Relaxed point defects in Ca3Sn2Se5 (I4/mmm)

Each is one defect in a periodic cell, named by the atoms that it adds and removes. Nearby atoms may have rearranged, and its site needn't be the most stable one. Unless it was free, the lattice is the bulk crystal's, which may come from another functional.

Ca in place of one Se atom (Ca28Se44Sn18, charge +2), loosely relaxed in r2SCAN+rVV10:
90
Lattice="12.608 0 0 0 12.608 0 6.304 6.304 14.9202" pbc="T T T"
Ca 8.415 0.028 0.001
Se 2.093 2.083 0.023
Se 6.32 2.116 0.015
Se 2.115 6.327 0.007
Se 6.289 6.29 0.034
Se 10.522 6.324 0.026
Ca 4.204 8.433 0.005
Se 6.33 10.521 0.022
Se 2.105 10.551 0
Se 10.578 2.093 0.052
Se 10.583 10.586 0.185
Sn 1.821 1.741 2.97
Sn 6.313 2.082 2.975
Sn 10.499 2.5 2.961
Se 4.037 4.203 2.989
Se 8.391 4.174 2.987
Se 12.663 4.287 2.984
Sn 6.021 6.124 2.973
Sn 10.616 6.189 2.975
Sn 2.172 6.3 2.974
Se 8.111 8.205 2.974
Se 4.24 8.365 2.988
Se 12.508 8.423 2.989
Sn 10.124 9.733 2.979
Sn 6.259 10.534 2.974
Sn 1.995 10.738 2.985
Ca 11.379 12.246 2.97
Se 4.092 12.661 2.99
Se 8.421 12.694 2.986
Se 10.606 10.593 5.893
Ca 4.202 4.196 5.962
Ca 8.435 4.208 5.988
Ca 12.659 4.227 5.994
Se 6.305 6.291 5.977
Se 10.535 6.323 5.98
Se 14.743 6.319 5.999
Ca 4.219 8.428 5.957
Ca 8.392 8.387 5.999
Ca 12.658 8.425 5.974
Se 6.346 10.513 5.983
Se 14.74 10.542 6.016
Ca 4.236 12.624 5.986
Ca 8.424 12.639 5.953
Se 6.332 14.725 5.991
Se 10.587 14.701 5.973
Se 14.736 14.705 6.009
Ca 12.733 12.65 6.262
Se 8.433 4.223 8.926
Se 12.634 4.222 8.948
Ca 6.327 6.323 8.906
Se 4.226 8.431 8.943
Se 8.438 8.437 8.916
Se 12.625 8.438 8.931
Se 8.442 12.627 8.917
Se 4.218 4.219 8.974
Ca 10.539 6.323 8.962
Ca 14.724 6.335 8.974
Ca 6.332 10.537 8.96
Ca 10.531 10.527 8.966
Ca 14.742 10.521 8.992
Se 4.227 12.632 8.952
Ca 6.34 14.72 8.97
Ca 10.525 14.738 8.982
Ca 14.736 14.729 8.999
Se 12.627 12.627 9.056
Se 6.357 6.306 11.784
Se 10.545 6.31 11.923
Se 14.752 6.307 11.936
Sn 8.443 8.432 11.888
Sn 12.624 8.425 11.929
Sn 16.815 8.45 11.885
Se 6.346 10.509 11.918
Se 10.547 10.511 11.931
Se 14.753 10.505 11.941
Sn 8.427 12.629 11.925
Sn 16.85 12.624 11.927
Se 6.345 14.714 11.929
Se 10.551 14.707 11.942
Se 14.755 14.721 11.946
Sn 8.451 16.811 11.903
Sn 12.629 16.84 11.927
Sn 16.825 16.827 11.859
Sn 12.603 12.621 12.002
Ca 6.401 6.33 14.57
Ca 10.524 6.32 14.896
Ca 6.342 10.533 14.882
Ca 10.488 10.497 14.917
Ca 14.732 10.509 14.894
Ca 6.334 14.733 14.903
Ca 14.687 14.696 14.866

Ca in place of one Se atom (Ca28Se44Sn18, charge +4), loosely relaxed in r2SCAN+rVV10:
90
Lattice="12.608 0 0 0 12.608 0 6.304 6.304 14.9202" pbc="T T T"
Se 10.673 1.975 0.049
Se 6.354 2.125 0.034
Se 2.139 6.303 0.036
Se 6.358 10.489 0.031
Se 10.65 10.615 0.045
Se 2.163 2.082 0.055
Se 6.367 6.294 0.083
Se 10.554 6.299 0.051
Se 2.176 10.501 0.065
Ca 11.123 12.579 2.103
Sn 2.037 1.873 2.947
Sn 6.306 2.069 2.983
Se 3.964 4.028 3.001
Se 8.365 4.278 3.031
Se 12.643 4.291 3.036
Sn 6.055 6.249 2.994
Sn 2.107 6.279 3.005
Sn 10.596 6.276 2.988
Se 8.357 8.379 3.041
Se 12.567 8.372 3.042
Se 4.095 8.546 2.997
Sn 6.349 10.561 2.976
Sn 2.049 10.653 2.969
Se 4.197 12.668 2.999
Se 8.394 12.671 2.984
Sn 10.411 2.587 3.307
Sn 10.425 9.983 3.316
Se 6.267 6.292 5.908
Ca 4.179 4.15 5.983
Ca 8.381 4.229 6.036
Ca 12.66 4.238 6.029
Se 10.51 6.299 6.007
Se 14.754 6.298 5.991
Ca 4.191 8.447 5.979
Ca 8.375 8.367 6.033
Ca 12.659 8.361 6.042
Se 6.331 10.498 5.991
Se 10.531 10.476 6.021
Se 14.705 10.522 5.989
Ca 4.229 12.605 6.004
Ca 8.378 12.61 5.981
Se 6.324 14.715 5.997
Se 10.534 14.721 6.015
Se 14.7 14.676 5.982
Ca 12.675 12.601 6.155
Ca 6.293 6.306 8.825
Se 4.208 4.194 8.92
Se 4.216 8.424 8.925
Se 8.442 12.611 8.931
Se 8.429 4.205 8.962
Se 12.629 4.199 8.959
Ca 10.541 6.307 8.987
Ca 14.728 6.311 8.965
Se 8.423 8.411 8.95
Se 12.627 8.419 8.966
Ca 6.321 10.526 8.977
Ca 10.519 10.5 9.03
Ca 14.735 10.51 8.999
Se 4.218 12.613 8.963
Se 12.616 12.609 9.008
Ca 6.323 14.7 8.98
Ca 10.522 14.72 9.026
Ca 14.732 14.711 8.997
Se 6.254 6.339 11.624
Sn 8.484 8.438 11.835
Sn 16.848 8.39 11.846
Sn 16.836 16.798 11.835
Se 10.517 6.322 11.935
Se 14.727 6.324 11.896
Sn 12.641 8.396 11.918
Se 6.316 10.509 11.935
Sn 8.418 12.6 11.938
Sn 16.876 12.61 11.928
Se 6.33 14.745 11.94
Se 10.502 14.749 11.947
Sn 8.493 16.751 11.856
Sn 12.658 16.814 11.914
Se 10.518 10.52 11.951
Se 14.714 10.557 11.96
Sn 12.672 12.583 11.998
Se 14.711 14.705 11.958
Ca 6.594 6.285 14.303
Ca 14.669 6.31 14.808
Ca 10.588 6.306 14.903
Ca 6.359 10.5 14.907
Ca 10.529 10.5 14.902
Ca 14.781 10.485 14.903
Ca 6.35 14.716 14.905
Ca 10.545 14.71 14.908
Ca 14.781 14.732 14.902

Ca in place of one Se atom (Ca28Se44Sn18, charge -2), loosely relaxed in r2SCAN+rVV10:
90
Lattice="12.608 0 0 0 12.608 0 6.304 6.304 14.9202" pbc="T T T"
Ca 4.186 0.095 0.042
Ca 0.054 4.239 0.023
Ca 8.467 4.258 0.025
Se 10.536 6.389 0.046
Ca 0.057 8.464 0.03
Ca 4.242 8.45 0.034
Se 10.625 10.65 -0.001
Ca 8.429 8.522 0.068
Ca 11.114 11.745 2.721
Se 7.676 8.584 2.929
Sn 13.571 13.542 2.916
Sn 6.241 2.109 2.979
Se 4.185 4.09 2.959
Se 8.534 4.064 3.006
Se 12.678 4.11 3
Sn 6.156 6.14 2.981
Sn 2.229 6.221 2.976
Se 4.223 8.209 2.971
Se 12.945 8.261 2.974
Sn 1.887 10.737 3.019
Sn 6.089 10.764 2.95
Se 8.356 12.554 2.961
Se 3.771 12.913 2.987
Sn 10.673 2.239 3.075
Sn 10.691 6.22 3.162
Sn 10.211 9.071 3.421
Ca 4.196 4.171 5.934
Ca 4.216 8.434 5.904
Ca 8.38 8.353 5.896
Ca 12.634 8.402 5.929
Se 10.58 10.612 5.929
Ca 8.413 12.623 5.911
Ca 4.167 12.664 5.943
Ca 8.43 4.19 5.965
Ca 12.707 4.157 5.974
Se 6.299 6.274 5.971
Se 14.748 6.311 5.995
Se 6.302 10.554 5.981
Ca 12.766 12.709 6.018
Se 6.328 14.714 5.999
Se 10.53 14.727 6.023
Se 10.576 6.218 6.071
Se 14.733 10.504 6.063
Se 14.787 14.77 6.216
Se 8.432 8.452 8.773
Se 8.426 4.237 8.893
Se 4.251 4.259 8.939
Ca 6.339 6.351 8.907
Se 4.227 8.449 8.891
Se 12.626 8.44 8.914
Ca 6.333 10.543 8.938
Ca 10.529 10.54 8.918
Se 8.436 12.649 8.898
Se 12.632 4.252 8.964
Ca 10.516 6.34 8.986
Ca 14.75 6.343 8.955
Ca 14.745 10.544 8.988
Se 4.243 12.643 8.96
Se 12.63 12.647 8.966
Ca 6.331 14.749 8.97
Ca 10.533 14.752 8.979
Ca 14.76 14.761 9.057
Se 6.404 6.38 11.825
Se 14.772 6.352 11.93
Sn 8.483 8.53 11.928
Sn 12.642 8.469 11.943
Sn 16.849 8.477 11.948
Se 6.363 10.561 11.93
Se 10.611 10.589 11.891
Sn 8.444 12.66 11.941
Se 10.574 14.747 11.947
Sn 12.632 16.897 11.943
Sn 16.883 16.917 11.943
Se 10.569 6.339 11.953
Se 14.763 10.544 11.962
Sn 12.667 12.684 11.963
Sn 16.846 12.682 12.002
Se 6.362 14.742 11.956
Se 14.801 14.786 12.022
Sn 8.452 16.852 11.975
Ca 6.496 6.446 14.704
Se 8.49 8.531 14.676
Se 8.47 16.841 14.827
Ca 14.732 6.365 14.91
Se 12.651 8.464 14.905
Se 16.855 8.455 14.865
Ca 10.549 10.547 14.907
Se 8.453 12.646 14.885
Se 12.649 12.648 14.907
Se 12.601 16.914 14.888

Ca in place of one Se atom (Ca28Se44Sn18, charge -4), relaxed in r2SCAN+rVV10:
90
Lattice="12.608 0 0 0 12.608 0 6.304 6.304 14.9202" pbc="T T T"
Ca 4.295 4.228 0.005
Se 2.114 6.292 0.032
Ca 4.268 8.396 0.007
Se 10.581 2.024 0.065
Se 2.181 2.109 0.074
Se 6.324 2.052 0.104
Ca 8.526 4.133 0.072
Ca 0.06 4.151 0.082
Ca 0.07 8.458 0.101
Ca 8.555 8.505 0.086
Se 2.16 10.518 0.065
Se 6.319 10.556 0.11
Se 10.612 10.61 0.073
Ca 0.103 12.631 0.116
Ca 4.237 12.607 0.11
Ca 8.403 12.606 0.057
Se 10.73 6.307 0.205
Sn 10.462 2.122 3.037
Sn 6.287 2.186 3.023
Se 4.201 4.222 3.014
Se 8.435 4.194 3.04
Sn 2.188 6.264 3.002
Se 4.211 8.376 3.011
Se 8.468 8.471 3.046
Sn 6.324 10.392 3.022
Sn 10.485 10.491 3.04
Se 8.354 12.596 3.041
Se 12.66 12.619 3.045
Sn 2.177 2.141 3.06
Se 12.617 4.22 3.063
Sn 10.464 6.308 3.07
Se 12.596 8.404 3.076
Sn 2.152 10.474 3.064
Se 4.238 12.644 3.084
Ca 12.581 12.607 5.948
Ca 4.199 4.233 5.978
Ca 8.319 4.248 5.951
Ca 12.586 4.175 6.018
Ca 8.325 8.348 5.957
Ca 4.194 8.356 5.967
Ca 12.587 8.403 6.017
Se 10.451 10.482 6.015
Ca 8.337 12.594 5.981
Se 10.436 14.715 6.023
Se 6.261 6.299 6.073
Se 10.486 6.29 6.083
Se 14.663 6.288 6.059
Se 6.263 10.48 6.077
Se 14.689 10.491 6.118
Ca 4.172 12.601 6.053
Se 6.268 14.711 6.074
Se 14.693 14.704 6.132
Se 12.41 12.607 8.837
Se 8.341 8.375 8.95
Ca 10.365 10.466 8.924
Se 8.276 12.599 8.936
Ca 10.349 14.736 8.937
Se 4.132 4.223 8.964
Se 8.327 4.226 8.959
Se 12.519 4.162 8.984
Ca 6.236 6.307 8.973
Ca 10.458 6.294 9.037
Ca 14.611 6.284 9.042
Se 4.111 8.378 8.968
Se 12.53 8.422 8.981
Ca 6.212 10.456 9.049
Se 4.2 12.601 9.011
Ca 6.206 14.737 9.043
Ca 14.644 10.58 9.166
Ca 14.652 14.635 9.218
Ca 11.845 12.599 11.634
Se 10.117 10.565 11.868
Se 10.036 14.608 11.891
Se 10.484 6.229 12.007
Se 6.569 6.345 11.998
Se 14.195 6.255 11.999
Sn 16.786 8.074 11.997
Sn 8.443 8.315 11.999
Se 14.818 9.93 12.018
Se 6.169 10.004 12
Sn 8.151 12.509 11.994
Se 6.086 15.127 12.023
Sn 8.382 16.901 11.993
Sn 16.905 17.198 12.01
Sn 12.47 8.392 12.059
Se 14.919 15.43 12.053
Sn 12.438 16.738 12.074
Sn 14.628 12.744 12.197
Sn 17.451 12.613 12.295
Sn 12.842 12.642 14.55

Ca in place of one Se atom (Ca28Se44Sn18, charge +3, atomic moments summing to 0.5 μB), loosely relaxed in r2SCAN+rVV10:
90
Lattice="12.608 0 0 0 12.608 0 6.304 6.304 14.9202" pbc="T T T"
Se 2.153 2.09 0.043
Se 6.348 2.123 0.031
Se 2.133 6.307 0.025
Se 6.356 6.297 0.046
Se 10.551 6.301 0.049
Se 2.162 10.512 0.045
Se 6.354 10.494 0.027
Se 10.638 10.609 0.034
Se 10.658 1.985 0.06
Ca 11.157 12.561 2.122
Sn 1.939 1.842 2.968
Sn 6.312 2.077 2.985
Se 4.038 4.131 2.988
Se 8.38 4.243 3.035
Se 12.666 4.293 3.042
Sn 6.063 6.227 2.988
Sn 2.154 6.287 2.998
Sn 10.591 6.268 2.999
Se 8.373 8.394 3.039
Se 12.552 8.365 3.043
Se 4.15 8.476 2.99
Sn 6.338 10.552 2.98
Sn 2.017 10.707 2.982
Se 4.163 12.672 3
Se 8.396 12.667 2.982
Sn 10.481 2.568 3.309
Sn 10.427 9.978 3.305
Se 6.274 6.293 5.928
Ca 4.189 4.163 5.966
Ca 8.384 4.229 6.027
Ca 12.662 4.241 6.03
Se 10.516 6.301 6.013
Se 14.754 6.304 5.997
Ca 4.199 8.442 5.967
Ca 8.375 8.367 6.023
Ca 12.659 8.37 6.031
Se 6.33 10.503 5.995
Se 10.526 10.475 6.019
Se 14.708 10.525 6.006
Ca 4.222 12.608 5.997
Ca 8.385 12.613 5.975
Se 6.323 14.711 6.002
Se 10.528 14.737 6.039
Se 14.703 14.685 5.99
Ca 12.665 12.61 6.095
Ca 6.29 6.305 8.832
Se 4.201 4.189 8.914
Se 4.211 8.426 8.923
Se 8.418 8.412 8.939
Se 8.436 12.612 8.928
Se 8.421 4.207 8.951
Se 12.625 4.203 8.959
Ca 10.532 6.306 8.99
Ca 14.727 6.312 8.97
Se 12.622 8.416 8.962
Ca 6.317 10.527 8.978
Ca 10.516 10.502 9.02
Ca 14.728 10.513 9
Se 4.214 12.616 8.958
Se 12.609 12.608 8.965
Ca 6.321 14.701 8.983
Ca 10.517 14.72 9.029
Ca 14.724 14.708 8.995
Se 6.271 6.317 11.637
Sn 8.479 8.428 11.841
Sn 16.839 16.795 11.835
Se 10.525 6.324 11.938
Se 14.723 6.315 11.904
Sn 12.647 8.394 11.926
Sn 16.848 8.392 11.858
Se 6.319 10.512 11.94
Se 10.516 10.516 11.947
Sn 8.427 12.599 11.943
Sn 16.867 12.598 11.933
Se 6.326 14.735 11.944
Sn 8.499 16.749 11.867
Sn 12.653 16.806 11.921
Se 14.724 10.534 11.963
Sn 12.671 12.583 11.988
Se 10.514 14.726 11.955
Se 14.718 14.714 11.956
Ca 6.584 6.3 14.327
Ca 14.671 6.313 14.824
Ca 10.57 6.311 14.911
Ca 6.355 10.501 14.913
Ca 10.527 10.506 14.905
Ca 14.776 10.485 14.911
Ca 6.348 14.721 14.914
Ca 10.541 14.711 14.916
Ca 14.77 14.727 14.903

Ca in place of one Se atom (Ca28Se44Sn18, charge +1, atomic moments summing to 0.6 μB), loosely relaxed in r2SCAN+rVV10:
90
Lattice="12.608 0 0 0 12.608 0 6.304 6.304 14.9202" pbc="T T T"
Ca 8.41 0.019 0.024
Se 10.549 2.107 0.005
Ca 4.181 4.175 0.009
Se 6.272 6.276 0.016
Se 10.532 6.338 -0.001
Ca 0.075 8.429 0.001
Ca 4.207 8.435 0.015
Se 10.57 10.533 0.241
Sn 10.653 6.217 2.946
Sn 10.236 9.113 2.882
Sn 1.745 1.764 2.98
Sn 6.275 2.148 2.987
Sn 10.597 2.337 2.952
Se 4.013 4.031 2.989
Se 12.694 4.194 2.972
Se 8.497 4.252 2.974
Sn 6.042 6.115 2.986
Sn 2.191 6.28 2.983
Se 7.757 8.329 2.961
Se 4.17 8.402 2.983
Se 12.989 8.493 2.984
Sn 6.211 10.619 2.983
Sn 2.041 10.761 2.994
Se 8.387 12.627 2.987
Se 4.15 12.792 2.988
Ca 11.163 11.857 3.109
Ca 4.22 8.439 5.941
Ca 8.362 8.425 5.932
Ca 12.683 8.448 5.948
Se 10.61 10.61 5.882
Ca 8.414 12.65 5.943
Ca 4.201 4.202 5.95
Ca 8.439 4.234 5.957
Ca 12.644 4.242 5.969
Se 6.297 6.297 5.994
Se 14.747 6.321 6.007
Se 10.532 6.367 5.963
Se 6.323 10.546 5.999
Se 14.753 10.567 6.024
Ca 4.235 12.657 5.968
Se 10.569 14.724 5.988
Se 14.725 14.73 6.026
Se 6.332 14.751 6.006
Ca 12.722 12.674 6.198
Se 8.437 4.242 8.91
Se 12.63 4.243 8.925
Ca 6.328 6.337 8.924
Se 4.229 8.439 8.927
Se 8.436 8.453 8.879
Se 12.632 8.453 8.911
Ca 10.533 10.539 8.945
Se 8.442 12.639 8.908
Se 4.227 12.653 8.947
Se 4.22 4.231 8.988
Ca 10.54 6.348 8.951
Ca 14.727 6.347 8.979
Ca 6.329 10.548 8.958
Ca 14.752 10.531 8.992
Se 12.635 12.639 9.019
Ca 6.343 14.736 8.977
Ca 14.734 14.747 9.01
Ca 10.525 14.752 8.982
Se 6.354 6.313 11.846
Se 10.553 6.327 11.922
Se 14.753 6.31 11.947
Sn 8.427 8.443 11.898
Sn 12.629 8.44 11.933
Sn 16.811 8.457 11.902
Se 6.345 10.516 11.92
Se 10.546 10.517 11.928
Se 14.758 10.526 11.945
Sn 8.435 12.637 11.933
Sn 16.842 12.651 11.93
Se 6.353 14.732 11.942
Se 10.55 14.714 11.946
Sn 8.454 16.833 11.918
Sn 16.821 16.826 11.902
Sn 12.617 16.862 11.941
Sn 12.6 12.628 12
Se 14.752 14.726 11.968
Ca 6.372 6.327 14.691
Ca 10.524 6.346 14.91
Se 8.381 8.394 14.915
Se 12.632 8.432 14.915
Ca 6.336 10.529 14.887
Ca 14.735 10.523 14.906
Se 8.434 12.616 14.909
Ca 14.643 14.691 14.903
Se 12.612 16.846 14.911
Se 8.428 16.869 14.9

Ca in place of one Se atom (Ca28Se44Sn18, charge -1, atomic moments summing to 0.6 μB), relaxed in r2SCAN+rVV10:
90
Lattice="12.608 0 0 0 12.608 0 6.304 6.304 14.9202" pbc="T T T"
Ca 4.21 0.081 0.006
Ca 4.202 4.197 0.005
Se 6.29 6.289 0.013
Se 10.56 6.342 0.006
Ca 4.225 8.431 0.031
Ca 0.098 8.451 0.007
Ca 8.439 12.615 0.043
Se 10.55 10.462 0.263
Sn 10.764 5.838 2.917
Se 7.662 8.335 2.904
Sn 10.647 2.018 3.006
Sn 6.226 2.188 2.991
Se 12.711 3.857 2.967
Se 4.043 4.054 2.985
Se 8.56 4.344 2.967
Sn 6.057 6.074 2.981
Sn 2.174 6.283 2.994
Se 4.202 8.236 2.984
Sn 10.214 8.59 2.965
Se 13.092 8.633 2.975
Sn 6.16 10.739 2.991
Sn 2.105 10.855 3.013
Se 8.368 12.516 3.004
Se 4.25 12.904 2.985
Sn 13.352 13.448 2.965
Ca 11.08 11.369 3.107
Ca 8.448 4.289 5.941
Se 10.571 6.414 5.898
Ca 4.232 8.477 5.928
Ca 8.367 8.507 5.885
Ca 12.705 8.516 5.941
Se 10.611 10.65 5.945
Ca 8.439 12.694 5.95
Ca 4.2 4.235 5.962
Ca 12.691 4.227 5.957
Se 6.304 6.341 5.974
Se 14.749 6.364 6.011
Se 6.307 10.622 5.98
Ca 4.197 12.75 5.956
Se 6.345 14.793 6.005
Se 10.529 14.808 6.043
Se 14.786 10.594 6.056
Ca 12.754 12.788 6.103
Se 14.786 14.827 6.191
Se 8.439 8.497 8.756
Se 8.431 4.301 8.886
Se 12.618 4.309 8.942
Ca 6.354 6.407 8.923
Ca 10.518 6.401 8.92
Se 4.23 8.481 8.906
Se 12.637 8.485 8.911
Ca 6.34 10.57 8.942
Ca 10.533 10.577 8.919
Se 8.434 12.686 8.922
Se 4.25 4.303 9.039
Ca 14.735 6.389 8.978
Ca 14.754 10.58 8.986
Se 4.25 12.687 8.976
Se 12.633 12.69 9.017
Ca 6.351 14.793 8.973
Ca 10.525 14.808 8.983
Ca 14.746 14.806 9.042
Se 10.568 6.348 11.914
Se 6.376 6.351 11.867
Sn 12.631 8.466 11.942
Sn 16.831 8.467 11.947
Se 6.351 10.55 11.919
Se 14.759 10.548 11.938
Se 10.577 10.567 11.903
Sn 8.442 12.654 11.938
Sn 16.85 12.658 11.925
Se 6.36 14.752 11.945
Sn 12.607 16.899 11.942
Sn 16.859 16.88 11.925
Se 14.757 6.338 11.953
Sn 8.452 8.492 11.961
Sn 12.615 12.669 11.962
Se 10.552 14.739 11.95
Se 14.782 14.769 11.982
Sn 8.443 16.878 11.958
Se 8.45 8.457 14.722
Ca 6.394 6.376 14.793
Se 8.471 16.856 14.846
Se 12.652 8.441 14.908
Se 16.82 8.432 14.863
Ca 6.358 10.495 14.902
Ca 14.744 10.539 14.911
Se 8.433 12.621 14.91
Ca 14.644 14.723 14.89
Se 12.602 16.872 14.907

Ca in place of one Se atom (Ca28Se44Sn18, charge -3, atomic moments summing to 0.5 μB), loosely relaxed in r2SCAN+rVV10:
90
Lattice="12.608 0 0 0 12.608 0 6.304 6.304 14.9202" pbc="T T T"
Ca 4.248 4.193 0.043
Se 2.109 6.29 0.033
Ca 4.218 8.431 0.035
Se 6.316 2.047 0.086
Se 10.561 2.034 0.054
Se 2.155 2.097 0.068
Ca 8.512 4.099 0.11
Ca 0.051 4.155 0.09
Ca 0.055 8.444 0.097
Ca 8.531 8.557 0.148
Se 2.135 10.528 0.054
Se 6.303 10.565 0.09
Se 10.592 10.591 0.061
Ca 0.072 12.628 0.118
Ca 4.221 12.612 0.107
Ca 8.396 12.606 0.059
Se 10.725 6.296 0.179
Sn 10.467 2.118 3.043
Sn 6.285 2.185 3.032
Se 4.191 4.207 3.017
Se 8.427 4.198 3.034
Sn 2.182 6.27 3.009
Sn 10.48 6.304 3.04
Se 4.207 8.38 3.009
Sn 6.315 10.404 3.027
Se 8.354 12.59 3.039
Sn 2.17 2.141 3.059
Se 12.621 4.22 3.058
Se 12.597 8.397 3.065
Se 8.457 8.463 3.054
Sn 2.152 10.473 3.06
Sn 10.484 10.49 3.05
Se 4.238 12.642 3.077
Se 12.645 12.615 3.059
Ca 8.331 4.247 5.944
Ca 4.213 4.237 5.963
Ca 12.583 4.185 6.003
Ca 4.209 8.35 5.951
Ca 8.334 8.346 5.957
Ca 12.586 8.392 6.002
Se 10.466 10.487 6.031
Ca 4.181 12.599 6.034
Ca 8.351 12.592 5.98
Ca 12.588 12.604 5.969
Se 10.452 14.706 6.037
Se 6.273 6.298 6.068
Se 10.487 6.29 6.079
Se 14.673 6.287 6.057
Se 6.271 10.485 6.079
Se 14.698 10.488 6.1
Se 6.275 14.705 6.077
Se 14.702 14.705 6.118
Ca 10.389 10.455 8.935
Se 8.311 12.595 8.947
Se 12.492 12.605 8.894
Ca 10.377 14.743 8.945
Se 4.15 4.223 8.953
Se 8.342 4.221 8.959
Se 12.528 4.178 8.967
Ca 6.251 6.305 8.962
Ca 10.465 6.298 9.018
Ca 14.625 6.287 9.029
Se 4.132 8.376 8.957
Se 8.352 8.381 8.955
Se 12.541 8.412 8.968
Ca 6.232 10.46 9.037
Se 4.164 12.608 9.036
Ca 6.23 14.736 9.033
Ca 14.664 10.507 9.088
Ca 14.666 14.704 9.131
Ca 11.864 12.582 11.649
Se 10.149 10.529 11.913
Se 10.106 14.638 11.915
Se 6.483 6.332 11.99
Se 10.493 6.27 11.997
Se 14.291 6.267 11.992
Sn 16.778 8.156 11.98
Sn 8.405 8.302 11.998
Sn 12.522 8.385 12.042
Se 14.8 10.022 11.973
Se 6.197 10.069 12
Sn 8.188 12.516 12.003
Se 6.126 15.053 12.012
Se 14.84 15.37 11.991
Sn 12.443 16.791 12.041
Sn 8.369 16.909 11.982
Sn 16.895 17.084 12.004
Sn 17.336 12.59 12.11
Sn 14.563 12.774 12.54
Sn 12.779 12.642 14.71

Sn in place of one Se atom (Ca27Se44Sn19, charge -2), loosely relaxed in r2SCAN+rVV10:
90
Lattice="12.608 0 0 0 12.608 0 6.304 6.304 14.9202" pbc="T T T"
Ca 4.201 4.203 0.03
Ca 8.403 4.204 0.026
Ca 12.608 4.19 0.025
Ca 4.202 8.404 0.028
Ca 8.404 8.406 0.029
Ca 12.609 8.416 0.024
Ca 4.189 12.609 0.024
Ca 8.416 12.608 0.025
Sn 2.023 2.012 2.993
Sn 10.61 1.997 2.998
Sn 6.308 2.134 2.99
Se 4.218 4.234 2.978
Se 8.377 4.237 2.979
Se 12.581 4.229 2.984
Sn 2.145 6.296 2.991
Sn 6.301 6.304 2.983
Sn 10.47 6.298 2.99
Se 4.221 8.383 2.983
Se 8.373 8.389 2.979
Se 12.618 8.396 2.983
Sn 6.306 10.463 2.991
Sn 1.996 10.612 2.993
Sn 10.599 10.582 2.991
Se 4.216 12.603 2.982
Se 8.376 12.633 2.984
Sn 12.605 12.612 2.965
Ca 4.204 4.195 5.916
Ca 8.411 4.196 5.922
Ca 12.61 4.182 5.93
Ca 4.204 8.402 5.924
Ca 8.412 8.403 5.919
Ca 12.613 8.414 5.931
Ca 4.193 12.602 5.93
Ca 8.424 12.604 5.931
Se 6.308 6.299 5.995
Se 10.518 6.297 5.998
Se 14.709 6.296 6
Se 6.31 10.505 6
Se 10.5 10.487 6.048
Se 14.727 10.487 6.047
Ca 12.612 12.603 6.032
Se 6.309 14.697 5.999
Se 14.728 14.716 6.049
Se 10.498 14.716 6.051
Se 4.198 4.209 8.892
Se 8.394 4.213 8.895
Se 12.601 4.215 8.924
Ca 6.298 6.312 8.927
Se 4.194 8.413 8.899
Se 8.398 8.411 8.892
Se 12.601 8.406 8.923
Se 4.201 12.614 8.923
Se 8.393 12.613 8.925
Ca 10.495 6.307 8.958
Ca 14.71 6.308 8.959
Ca 6.299 10.505 8.96
Ca 10.496 10.505 8.976
Ca 14.711 10.505 8.978
Se 12.6 12.616 8.977
Ca 6.3 14.718 8.96
Ca 10.495 14.72 8.979
Ca 14.711 14.72 8.978
Se 6.31 6.298 11.864
Se 10.516 6.299 11.94
Se 14.713 6.296 11.939
Sn 8.407 8.409 11.948
Sn 12.607 8.403 11.95
Se 6.311 10.503 11.94
Se 10.514 10.5 11.947
Se 14.712 10.503 11.949
Se 6.309 14.7 11.94
Se 10.511 14.703 11.949
Se 14.716 14.702 11.947
Sn 16.808 16.807 11.949
Sn 16.811 8.404 11.955
Sn 8.402 12.606 11.95
Sn 12.608 12.607 11.963
Sn 16.813 12.609 11.951
Sn 8.406 16.809 11.96
Sn 12.608 16.814 11.952
Ca 6.302 6.306 14.809
Se 8.42 8.421 14.849
Se 12.607 8.403 14.908
Se 16.794 8.422 14.855
Se 8.401 12.608 14.908
Se 12.607 12.609 14.913
Se 16.813 12.608 14.908
Se 8.422 16.794 14.858
Se 12.605 16.815 14.908
Se 16.795 16.795 14.851
